Relaxed surfaces of Cs2TlAsTe3 (P213)

Miller indices refer to the conventional cell with roughly a = 10.6 Å. A slab's termination, or an adsorbate's site, needn't be the most stable one. Unless it was free, the lattice is the bulk crystal's, which may come from another functional.

A (100) slab (4 As, 8 Cs, 12 Te and 4 Tl atoms), relaxed in r2SCAN+rVV10 with the first 10 atoms held:
28
Lattice="10.5562 0 0 0 10.5562 0 0 0 25.903" pbc="T T F"
Cs 7.352 2.074 10.877
Te 0.587 2.161 11.647
Tl 0.998 9.558 11.953
Cs 10.04 5.795 12.435
Te 8.395 9.252 12.365
Te 3.117 6.583 13.538
Cs 4.761 10.04 13.468
Tl 6.276 6.276 13.95
Te 5.865 3.117 14.256
Cs 2.074 3.204 15.025
Cs 0.649 0.487 8.183
Te 2.295 3.893 8.225
Tl 9.816 4.286 8.849
Te 10.095 7.381 9.016
Cs 3.375 7.24 9.745
Te 3.977 0.506 9.831
As 7.774 8.084 10.084
As 2.928 2.788 10.517
Te 6.694 5.809 10.777
Te 1.416 10.025 15.126
As 8.206 2.49 15.386
As 2.496 7.751 15.819
Te 9.255 4.772 16.071
Cs 8.653 8.594 16.158
Te 4.817 8.454 16.887
Tl 4.538 0.992 17.054
Te 7.573 1.385 17.678
Cs 5.927 4.792 17.72

A (110) slab (8 As, 16 Cs, 24 Te and 8 Tl atoms), relaxed in r2SCAN+rVV10 with the first 22 atoms held:
56
Lattice="10.5562 0 0 0 14.9287 0 0 0 30.1399" pbc="T T F"
Cs 5.795 11.197 12.473
Te 2.161 9.859 12.696
Cs 4.761 3.002 13.204
Cs 7.352 6.665 13.204
Tl 9.558 9.785 13.204
As 2.404 14.597 13.204
As 2.874 7.464 13.536
Te 0.587 6.183 13.809
Cs 8.482 0 14.003
Te 1.305 1.789 14.317
Te 4.691 14.323 14.486
Te 9.969 11.802 15.654
Te 6.583 9.407 15.823
Cs 3.204 11.197 16.137
Te 5.865 5.014 16.33
As 8.152 3.732 16.604
Tl 4.28 1.411 16.936
Cs 2.074 4.531 16.936
Cs 10.04 8.195 16.936
As 7.682 11.529 16.936
Te 7.439 1.337 17.443
Cs 0.517 0 17.667
Te 10.042 4.298 8.371
Te 6.538 2.128 8.493
Cs 3.234 3.817 8.63
Te 5.748 12.438 8.9
As 8.008 11.178 9.137
Cs 9.816 0.72 9.361
As 7.779 4.135 9.648
Tl 4.314 8.987 9.551
Cs 2.04 12.067 9.563
Te 7.306 8.778 9.987
Cs 0.362 7.494 10.211
Te 3.033 0.551 10.781
Tl 6.194 0.037 10.86
Te 9.21 12.277 11.227
Te 3.97 6.366 11.393
Tl 0.98 3.722 11.719
Te 8.458 3.169 12.032
Te 3.18 8.027 18.108
Tl 6.258 7.475 18.421
Te 9.248 4.83 18.747
Te 3.932 13.848 18.913
Tl 0.916 11.16 19.28
Te 8.311 10.646 19.359
Cs 5.64 3.703 19.929
Te 2.028 2.419 20.153
As 2.501 7.062 20.491
Tl 9.593 2.209 20.588
Cs 7.318 14.058 20.577
Cs 4.538 10.477 20.778
As 2.73 0.019 21.003
Te 0.47 13.687 21.24
Cs 8.513 7.379 21.51
Te 1.26 9.068 21.647
Te 4.764 6.898 21.769

A (210) slab (12 As, 24 Cs, 36 Te and 12 Tl atoms), relaxed in r2SCAN+rVV10 with the first 48 atoms held:
84
Lattice="10.5562 0 0 0 23.6043 0 0 0 32.8981" pbc="T T F"
Tl 4.28 6.06 12.911
Cs 0.517 4.49 13.158
As 8.152 8.367 13.33
Te 7.439 5.829 13.369
Te 8.395 23.546 13.396
Tl 0.998 0.446 13.486
Te 5.865 9.669 13.475
As 2.404 19.749 13.54
Cs 2.074 9.02 13.897
Te 3.974 3.05 13.956
Te 6.583 13.998 14.384
Cs 8.482 19.811 14.403
Cs 4.761 22.911 14.594
Te 4.691 19.084 14.669
Te 9.969 16.323 14.981
Cs 10.04 12.495 15.056
Cs 3.204 15.595 15.247
Te 1.305 21.409 15.266
Te 9.252 8.752 15.694
Cs 7.352 2.783 15.752
As 7.682 15.658 16.11
Te 0.587 2.133 16.174
Tl 6.276 11.356 16.164
As 2.874 3.436 16.32
Te 2.161 5.973 16.281
Te 3.117 11.861 16.254
Cs 5.795 7.312 16.492
Tl 9.558 5.742 16.739
Tl 4.28 20.222 17.632
Cs 0.517 18.652 17.878
Te 8.395 14.104 18.117
Te 7.439 19.992 18.09
As 8.152 22.529 18.051
Te 5.865 0.227 18.196
Tl 0.998 14.609 18.207
As 2.404 10.307 18.261
Cs 2.074 23.182 18.618
Te 3.974 17.213 18.677
Te 6.583 4.556 19.104
Cs 8.482 10.369 19.124
Cs 4.761 13.469 19.315
Te 4.691 9.642 19.39
Te 9.969 6.881 19.702
Cs 10.04 3.054 19.777
Cs 3.204 6.154 19.968
Te 1.305 11.967 19.987
Te 9.252 22.914 20.415
Cs 7.352 16.945 20.473
Cs 0.733 13.758 8.396
Tl 4.572 15.38 8.46
As 8.356 17.727 8.705
Te 6.139 19.066 8.79
Te 7.633 15.18 8.909
Cs 2.395 18.516 9.14
Te 4.149 12.352 9.185
Te 6.583 23.575 9.694
Cs 9.868 21.977 10.139
Te 10.101 2.098 10.327
Cs 3.272 1.473 10.517
Te 9.6 18.237 10.982
Cs 7.458 12.061 11.1
As 7.794 1.574 11.401
Te 2.501 15.49 11.367
Tl 6.288 20.945 11.421
Te 0.786 11.681 11.47
As 3.101 12.886 11.521
Te 3.083 21.342 11.53
Tl 9.865 15.162 11.932
Cs 6.193 16.921 11.977
As 7.742 6.144 20.846
Te 0.51 16.408 20.887
Tl 6.285 1.938 20.956
As 2.8 17.625 21.019
Te 2.119 20.183 20.978
Te 3.111 2.572 21.078
Cs 5.698 21.526 21.242
Tl 9.702 19.815 21.398
Te 8.486 4.53 22.838
Tl 1.028 4.905 22.943
As 2.628 0.94 23.134
Cs 8.779 0.869 23.862
Te 4.967 0.405 24.111
Cs 4.844 4.122 24.177
Te 1.489 2.509 24.91

A (201) slab (12 As, 24 Cs, 36 Te and 12 Tl atoms), relaxed in r2SCAN+rVV10 with the first 48 atoms held:
84
Lattice="10.5562 0 0 0 23.6043 0 0 0 33.3574" pbc="T T F"
Tl 4.28 20.222 12.692
Te 0.587 9.598 12.938
Te 9.969 15.512 12.911
Te 7.439 20.313 13.196
Te 9.252 0.441 13.303
Cs 4.761 6.388 13.369
Cs 3.204 15.09 13.56
Te 6.583 13.294 13.828
Cs 0.517 19.114 13.831
As 7.682 15.658 14.213
As 2.404 3.226 14.423
Te 1.305 5.59 14.808
Cs 5.795 23.373 14.805
Cs 8.482 3.793 15.076
Cs 10.04 12.495 15.267
Te 3.974 18.442 15.333
Te 2.161 22.175 15.44
Te 4.691 3.371 15.726
Te 5.865 9.286 15.699
Tl 9.558 22.265 15.945
As 8.152 8.156 16.364
Cs 2.074 9.02 16.426
Tl 0.998 16.077 16.52
Te 3.117 12.706 16.607
Tl 6.276 12.248 16.837
Te 8.395 15.619 16.751
Cs 7.352 19.306 16.931
As 2.874 20.169 16.994
Tl 4.28 6.06 17.413
Te 9.969 1.349 17.632
Te 0.587 19.039 17.659
Te 7.439 6.15 17.917
Te 9.252 9.883 18.024
Cs 4.761 15.83 18.09
Cs 3.204 0.928 18.281
Te 6.583 22.735 18.549
Cs 0.517 4.952 18.552
As 7.682 1.495 18.934
As 2.404 12.667 19.144
Cs 5.795 9.211 19.526
Te 1.305 15.032 19.529
Cs 8.482 13.235 19.797
Cs 10.04 21.937 19.988
Te 3.974 4.279 20.054
Te 2.161 8.012 20.161
Te 4.691 12.813 20.447
Te 5.865 18.728 20.42
Tl 9.558 8.103 20.666
Te 9.999 6.247 8.414
Cs 3.243 5.746 8.8
Cs 0.589 9.839 9.059
Te 6.562 4.084 9.189
As 7.735 6.376 9.701
Cs 9.86 3.119 10.491
Te 3.923 9.012 10.554
Te 2.24 12.778 10.743
Te 5.763 23.382 11.047
Tl 9.749 12.8 11.415
As 8.069 22.341 11.647
Tl 0.984 6.65 11.722
Te 3.056 3.294 11.85
Cs 2.054 23.293 11.761
Tl 6.211 2.816 12.081
Cs 7.255 9.875 12.134
As 2.894 10.715 12.236
Te 8.442 6.212 12.254
As 8.172 17.61 21.121
Te 3.164 22.113 21.103
Cs 1.977 18.45 21.224
Tl 0.933 1.905 21.276
Te 8.334 1.427 21.508
Cs 7.332 5.032 21.597
Tl 6.262 21.675 21.636
As 2.791 5.984 21.71
Tl 4.471 15.526 21.943
Te 0.485 4.943 22.31
Te 7.518 15.547 22.615
Te 9.201 19.313 22.803
Cs 4.582 1.602 22.867
As 2.457 21.949 23.657
Te 1.284 0.637 24.169
Cs 5.867 18.486 24.298
Cs 8.521 22.579 24.557
Te 4.721 22.078 24.943

A (310) slab (16 As, 32 Cs, 48 Te and 16 Tl atoms), relaxed in r2SCAN+rVV10 with the first 74 atoms held:
112
Lattice="10.5562 0 0 0 33.3815 0 0 0 34.2352" pbc="T T F"
Te 3.117 29.899 12.32
Te 5.865 18.108 12.598
As 7.682 0.297 12.715
Cs 2.074 17.405 12.923
Cs 7.352 10.969 13.878
Te 6.583 22.265 14.109
As 2.404 28.077 14.087
Te 0.587 10.266 14.204
As 2.874 11.535 14.532
Te 8.395 31.857 14.481
Cs 10.04 20.682 14.562
Tl 0.998 32.344 14.642
Te 9.252 16.886 14.664
Cs 0.517 3.011 14.889
Tl 4.28 4.601 14.866
Te 2.161 14.052 14.852
Cs 8.482 28.017 14.95
Te 9.969 24.482 15.029
Te 4.691 27.259 15.111
Cs 3.204 23.724 15.189
Te 7.439 4.308 15.287
Tl 9.558 13.759 15.273
Cs 5.795 15.348 15.251
Te 3.974 1.474 15.475
Tl 6.276 19.398 15.498
As 8.152 6.825 15.607
Cs 4.761 31.059 15.577
Te 3.117 19.885 15.658
Te 5.865 8.094 15.936
Te 1.305 29.477 16.031
As 7.682 23.664 16.053
Cs 2.074 7.391 16.262
Cs 7.352 0.954 17.216
Te 6.583 12.25 17.447
As 2.404 18.063 17.425
Te 0.587 0.252 17.542
Te 8.395 21.842 17.819
As 2.874 1.521 17.87
Cs 10.04 10.668 17.9
Te 9.252 6.872 18.002
Tl 0.998 22.329 17.98
Te 2.161 4.038 18.19
Cs 0.517 26.379 18.227
Tl 4.28 27.968 18.204
Cs 8.482 18.002 18.288
Te 9.969 14.468 18.367
Te 4.691 17.245 18.449
Cs 3.204 13.71 18.528
Tl 9.558 3.745 18.611
Cs 5.795 5.334 18.589
Te 7.439 27.675 18.625
Tl 6.276 9.383 18.836
Te 3.974 24.841 18.813
Cs 4.761 21.045 18.916
As 8.152 30.192 18.945
Te 3.117 9.87 18.996
Te 5.865 31.461 19.274
As 7.682 13.65 19.391
Te 1.305 19.462 19.369
Cs 2.074 30.758 19.6
Cs 7.352 24.321 20.554
Te 6.583 2.236 20.785
As 2.404 8.048 20.763
Te 0.587 23.619 20.88
Cs 10.04 0.653 21.238
Te 8.395 11.828 21.157
As 2.874 24.888 21.208
Tl 0.998 12.315 21.318
Te 9.252 30.239 21.34
Te 2.161 27.405 21.529
Cs 8.482 7.988 21.626
Te 9.969 4.453 21.705
Te 4.691 7.231 21.787
Cs 3.204 3.696 21.866
Cs 0.723 22.884 8.146
Tl 4.557 24.471 8.435
Te 4.134 21.371 8.724
Te 7.618 24.201 8.848
As 8.333 26.753 9.004
Te 6.104 28.049 9.279
Cs 2.364 27.465 9.542
Cs 7.443 20.809 10.586
Te 6.536 32.309 10.783
Te 0.765 20.391 10.888
As 3.082 21.569 11.111
Cs 9.875 30.766 11.05
Te 2.489 24.172 11.333
Te 9.574 26.945 11.331
Cs 0.534 12.904 11.583
Tl 4.34 14.498 11.74
Cs 3.233 0.369 11.83
Te 9.991 1.053 11.762
Tl 9.853 23.761 11.85
Te 7.418 14.307 11.954
Cs 6.175 25.478 12.135
Tl 6.308 29.49 12.147
Te 3.975 11.423 12.153
As 8.127 16.838 12.288
Tl 9.737 27.015 21.857
Cs 5.712 28.737 21.959
Tl 6.285 32.758 22.243
Cs 4.763 10.915 22.299
Te 3.112 33.377 22.457
As 7.741 3.561 22.735
Te 1.301 9.462 22.676
As 2.627 31.468 24.258
Te 8.489 1.685 24.479
Tl 1.033 2.036 24.634
Cs 8.779 31.292 24.971
Te 4.964 30.794 25.147
Cs 4.849 1.079 25.743
Te 1.489 32.768 26.241

A (111) slab (8 As, 16 Cs, 24 Te and 8 Tl atoms), relaxed in r2SCAN+rVV10 with the first 28 atoms held:
56
Lattice="14.9287 0 0 7.4643 12.9286 0 0 0 31.0446" pbc="T T F"
Cs 0 0 12.677
Cs 10.397 1.693 12.98
Cs 3.732 3.077 12.98
Cs 8.263 8.158 12.98
Tl 13.517 3.495 14.253
Cs 14.929 8.619 14.285
Tl 20.072 9.959 14.253
Tl 11.197 12.404 14.253
Te 6.957 1.773 14.674
Te 9.915 5.138 14.674
Te 5.521 6.017 14.674
Te 16.042 2.123 15.663
Te 8.746 10.903 15.663
Te 19.998 12.831 15.663
As 18.329 6.273 16.218
As 11.197 6.848 16.218
As 15.261 12.737 16.218
Te 13.591 5.781 16.492
Te 18.055 8.88 16.492
Te 13.14 11.196 16.492
Tl 7.464 4.31 16.558
As 0 0 16.76
Cs 4.463 1.733 17.579
Cs 11.197 2.998 17.579
Cs 6.734 8.197 17.579
Te 8.07 0.936 18.584
Te 4.24 5.472 18.584
Te 10.083 6.521 18.584
Cs 0 0 8.367
Te 15.384 5.947 8.856
Te 12.387 9.561 8.856
Te 17.015 10.35 8.856
Tl 14.929 8.619 10.517
Te 3.16 0.074 10.589
Te 13.285 2.7 10.589
As 15.565 4.026 10.574
Te 5.948 10.155 10.589
As 10.633 10.365 10.574
As 18.588 11.466 10.574
Cs 12.184 6.216 10.992
Cs 18.383 7.444 10.992
Cs 14.22 12.198 10.992
Te 15.624 5.304 12.902
Te 11.71 9.674 12.902
Te 17.452 10.879 12.902
Cs 14.929 8.619 18.461
Cs 15.764 3.884 18.932
Cs 10.41 10.263 18.932
Cs 18.611 11.71 18.932
Tl 12.716 5.767 20.166
Tl 18.505 8.128 20.166
Tl 13.565 11.962 20.166
Te 16.198 6.626 21.422
Te 12.568 8.517 21.422
Te 16.021 10.715 21.422
As 14.929 8.619 22.566

A (321) slab (16 As, 32 Cs, 48 Te and 16 Tl atoms), relaxed in r2SCAN+rVV10 with the first 61 atoms held:
112
Lattice="18.2838 0 0 6.0946 22.8039 0 0 0 30.8602" pbc="T T F"
Cs 5.796 12.871 12.718
Te 16.898 14.859 12.672
Te 16.07 6.626 12.752
Te 22.165 17.795 12.774
Tl 14.66 21.901 12.767
Te 0.708 2.047 12.923
Cs 5.796 21.158 13.024
Te 4.709 0.037 13.082
Te 12.897 19.257 13.146
Tl 4.776 8.959 13.3
Cs 8.597 8.959 13.3
Cs 13.084 8.959 13.3
As 17.167 8.959 13.3
Te 15.081 0.796 13.535
Tl 14.66 12.723 13.49
Tl 20.755 15.057 13.644
As 10.53 20.288 13.677
Te 6.802 5.572 13.833
Cs 13.387 4.189 14.107
Te 10.804 11.98 14.147
Cs 11.891 15.651 14.159
Cs 19.481 20.186 14.206
Te 9.975 2.456 14.375
Cs 7.292 17.16 14.409
As 4.435 4.597 14.46
Te 2.892 6.728 14.61
Te 21.176 11.208 14.577
As 16.625 16.651 14.585
Cs 17.986 4.727 15.539
Te 10.804 6.715 15.493
Te 16.07 9.651 15.595
Tl 8.566 13.756 15.588
Te 16.07 21.285 15.573
Te 18.991 16.706 15.744
Cs 17.986 13.014 15.846
Te 4.709 14.697 15.903
Te 6.802 11.113 15.967
Cs 2.502 0.814 16.122
Cs 6.989 0.814 16.122
As 11.072 0.814 16.122
Tl 16.965 0.814 16.122
Tl 8.566 4.579 16.311
Te 15.081 15.455 16.356
Tl 14.66 6.912 16.465
As 4.435 12.144 16.498
Te 6.802 20.232 16.654
Cs 13.387 18.849 16.928
Te 4.709 3.835 16.969
Cs 5.796 7.507 16.98
Cs 13.387 12.042 17.028
Cs 19.481 9.016 17.23
Te 9.975 17.115 17.196
As 22.719 19.256 17.281
Te 15.081 3.064 17.399
As 10.53 8.507 17.407
Te 21.176 21.388 17.431
Te 10.804 21.374 18.314
Te 9.975 1.506 18.416
Tl 2.471 5.612 18.409
Te 9.975 13.141 18.395
Cs 17.986 19.387 18.361
Te 18.636 20.557 8.162
Cs 7.105 20.349 8.472
Te 22.332 18.409 8.702
Te 9.083 0.076 9.203
As 16.27 20.484 9.183
Te 16.966 0.121 9.85
Cs 12.013 20.981 9.938
Te 21.925 14.593 10.131
Cs 19.184 17.178 10.222
Tl 10.897 16.841 10.502
Cs 14.777 17.122 10.489
As 4.955 16.789 10.57
Tl 20.939 20.506 10.564
Cs 12.44 0.612 10.653
Tl 2.253 0.43 10.879
Te 12.868 13.883 11.015
Cs 19.335 12.156 11.326
Cs 7.355 2.476 11.644
Te 15.985 10.599 11.596
As 10.575 12.811 11.64
As 16.644 1.92 11.727
Te 8.991 19.409 11.692
Te 16.82 19.968 11.724
Te 8.97 14.905 11.776
Te 12.89 8.599 18.517
Te 0.821 3.062 18.731
Te 17.019 6.571 18.668
Cs 11.982 5.052 18.757
Cs 20.886 15.582 18.842
Tl 17.046 15.56 18.873
Cs 7.128 15.361 18.974
As 11.054 15.474 18.962
Te 8.979 7.213 19.077
Tl 8.695 19.195 19.216
As 16.714 4.065 19.259
Tl 14.648 21.587 19.334
Te 23.058 18.487 19.818
Cs 6.063 22.23 19.783
Cs 7.27 3.831 19.896
Cs 13.336 0.852 19.965
Te 15.223 17.594 20.125
As 4.414 0.247 20.346
Tl 20.611 20.18 21.149
Te 9.974 16.27 21.203
Te 6.811 0.396 21.408
Te 19.126 17.551 21.439
Te 17.027 21.107 21.517
Cs 12.189 19.495 21.653
As 16.768 18.569 22.043
Te 9.106 21.71 22.084
Cs 7.424 18.497 22.643

A (211) slab (12 As, 24 Cs, 36 Te and 12 Tl atoms), relaxed in r2SCAN+rVV10 with the first 43 atoms held:
84
Lattice="14.9287 0 0 0 18.2838 0 0 0 31.2236" pbc="T T F"
Te 6.957 6.802 12.5
Tl 13.517 8.566 12.677
Te 12.534 4.709 12.809
Te 5.675 2.892 13.045
Cs 8.263 13.387 13.03
Te 11.704 15.081 13.11
Cs 14.198 17.986 13.07
As 7.796 4.435 13.3
Te 1.113 6.802 13.549
Te 2.619 16.07 13.46
Te 9.915 9.975 13.621
As 0 4.435 13.875
Te 5.521 10.804 13.914
Cs 7.464 17.986 14.335
Cs 0 13.387 14.415
Tl 5.144 14.66 14.832
Tl 7.464 8.566 15.122
Cs 2.933 1.197 15.185
Cs 4.463 5.796 15.225
Te 13.591 9.975 15.549
As 3.4 10.53 15.455
Cs 11.197 2.502 15.647
Cs 11.197 6.989 15.647
As 11.197 11.072 15.647
Tl 11.197 16.965 15.647
Te 8.07 4.709 15.907
Te 8.746 15.081 16.475
Te 3.127 12.897 16.582
Te 14.421 0.708 16.809
Tl 6.053 2.471 16.986
Te 5.07 16.898 17.118
Cs 0.799 7.292 17.34
Te 4.24 8.986 17.419
Cs 6.734 11.891 17.38
Te 13.14 15.081 17.354
As 0.332 16.625 17.61
Te 10.083 9.975 17.769
Te 8.577 0.708 17.858
Te 2.45 3.881 17.931
Te 12.986 4.709 18.224
As 7.464 16.625 18.185
Cs 0 11.891 18.645
Cs 7.464 7.292 18.724
Te 0.822 12.504 8.437
Cs 0.928 1.001 8.73
Te 13.22 9.077 9.014
Te 2.719 16.204 9.297
As 0.666 10.138 9.444
Te 13.051 16.977 9.626
Cs 0.016 5.92 10.069
Cs 12.452 12.445 10.306
Tl 12.59 2.271 10.541
Tl 0.365 14.849 10.786
Cs 10.401 7.328 10.942
Cs 3.715 13.125 11.103
As 10.938 16.678 11.144
Cs 3.728 8.641 11.377
Te 6.204 15.962 11.37
As 3.934 17.178 11.434
Tl 3.869 4.736 11.486
Te 0.705 10.701 12.033
Te 1.238 2.881 12.089
Te 10.654 0.76 12.289
Tl 12.592 8.537 19.188
Cs 10.507 13.339 19.412
Tl 0.032 2.619 19.528
Cs 11.927 18.278 19.562
Te 6.111 3.957 19.79
As 10.953 4.416 19.913
Tl 3.674 10.96 19.902
Cs 3.726 14.803 19.851
Cs 3.908 1.055 20.011
As 3.704 5.004 19.954
Te 0.662 16.969 20.241
Te 1.444 9.128 20.709
Te 10.6 6.828 20.882
Tl 13.684 14.552 21.202
Te 12.664 10.919 21.435
Te 11.974 3.049 21.887
Cs 14.187 6.124 21.882
Te 2.532 3.905 22.013
Te 1.262 13.032 21.988
As 0.135 10.68 22.411
Cs 0.089 1.35 23.019
